Relaxed structures: In0.1875Ga0.8125As/AlAs0.25P0.75 on GaAs(001)

Each layer is strained to the substrate's lattice, and an alloy is one quasirandom cell.

A superlattice of the two layers (Al24As30Ga20In4P18), relaxed in r2SCAN:
96
Lattice="7.9917 0 0 0 7.9917 0 0 0 33.5397" pbc="T T T"
Ga 3.997 0.001 0.688
Ga 4.005 3.995 0.703
Ga 7.979 4.032 0.78
In 0.001 7.955 0.77
As 2.032 4.002 2.159
As 5.956 4.002 2.179
As 2.127 7.99 2.237
As 5.867 7.99 2.238
Ga 2.057 2.016 3.608
Ga 5.935 2.011 3.614
Ga 2.068 5.979 3.616
Ga 5.924 5.983 3.622
As 0.001 1.998 4.911
As 0.002 5.996 4.908
As 3.995 2.009 5.128
As 3.995 5.984 5.142
In 0.001 -0.001 6.547
In 0 3.998 6.546
Ga 3.995 0.003 6.571
Ga 3.996 3.994 6.564
As 2.087 0.001 8.093
As 5.905 0.001 8.094
As 2.101 3.996 8.072
As 5.892 3.996 8.073
Ga 2.053 2.011 9.493
Ga 5.939 2.011 9.495
Ga 2.053 5.982 9.492
Ga 5.938 5.981 9.495
As 0.002 2.083 10.822
As 0.002 5.91 10.824
As 3.994 1.994 10.99
As 3.994 5.999 10.991
Ga 0.006 3.995 12.335
In 0 0.002 12.36
Ga 3.996 0.001 12.423
Ga 3.991 3.996 12.401
As 1.982 3.994 13.81
As 6.01 3.994 13.786
As 2.072 0.002 13.907
As 5.92 0.002 13.905
Ga 2.007 2.019 15.279
Ga 5.985 2.033 15.26
Ga 2.003 5.973 15.272
Ga 5.989 5.959 15.252
As 4.005 2.031 16.702
As 7.982 2.012 16.683
As 4.006 5.961 16.684
As 7.982 5.98 16.683
Al 7.945 0.001 18.079
Al 4 4.006 18.139
Al 7.989 3.995 18.126
Al 4.042 7.983 18.061
As 2.006 7.987 19.433
P 5.985 7.986 19.443
P 2 4.003 19.454
P 5.993 4.002 19.458
Al 2.041 2.036 20.797
Al 5.953 1.998 20.767
Al 2 5.957 20.82
Al 5.992 5.994 20.789
P 4.004 2.004 22.149
As 7.985 2.002 22.146
P 4.003 5.988 22.126
P 7.985 5.989 22.124
Al 4.002 4.01 23.469
Al 7.986 4.048 23.501
Al 0.001 7.939 23.491
Al 3.996 7.978 23.459
P 2.005 4.02 24.803
P 5.987 4.02 24.802
P 2.003 7.967 24.797
P 5.989 7.967 24.795
Al 1.995 1.994 26.085
Al 5.995 2 26.075
Al 2.002 5.997 26.164
Al 5.99 5.991 26.155
As 4.002 1.994 27.486
As 7.985 2.001 27.496
P 4.002 5.996 27.479
P 7.985 5.989 27.491
Al 3.999 4.048 28.84
Al 4.036 7.938 28.85
Al 7.988 4.041 28.877
Al 7.949 7.945 28.857
P 2.022 4.02 30.175
P 5.97 4.018 30.178
As 2 7.967 30.225
P 5.988 7.965 30.223
Al 5.939 2.017 31.492
Al 2.054 2.06 31.527
Al 2.01 5.929 31.594
Al 5.981 5.968 31.558
As 7.983 2.1 32.837
P 4.005 2.008 32.891
P 7.983 5.887 32.857
P 4.004 5.984 32.909
